Relaxed point defects in YIr2Si2 (P4/nmm)

Each is one defect in a periodic cell, named by the atoms that it adds and removes. Nearby atoms may have rearranged, and its site needn't be the most stable one. Unless it was free, the lattice is the bulk crystal's, which may come from another functional.

One interstitial H atom (HIr8Si8Y4), relaxed in r2SCAN with the lattice free:
21
Lattice="-4.0984 -4.1373 -0.0055 -8.1968 0 -0.0109 20.4791 0 -9.8131" pbc="T T T"
Ir 11.292 -3.123 -9.784
Ir 15.408 -3.123 -9.782
Ir 17.446 -1.063 -9.782
Ir 13.348 -1.046 -9.788
Si 11.296 -1.052 -8.51
Si 15.394 -1.056 -8.504
Y 5.133 -3.123 -7.322
Y 9.258 -3.123 -7.294
Ir 11.304 -1.076 -6.137
Ir 7.206 -1.033 -6.142
Si 7.176 -3.123 -5.029
Si 3.09 -3.123 -4.86
Si 1.058 -1.055 -4.874
Si 5.157 -1.054 -4.868
Ir -3.021 -3.123 -3.651
Ir 0.997 -3.123 -3.603
H -0.643 -3.123 -3.209
Y 3.089 -1.129 -2.453
Y -1.009 -0.98 -2.459
Si -3.025 -3.123 -1.274
Si -7.127 -3.123 -1.215
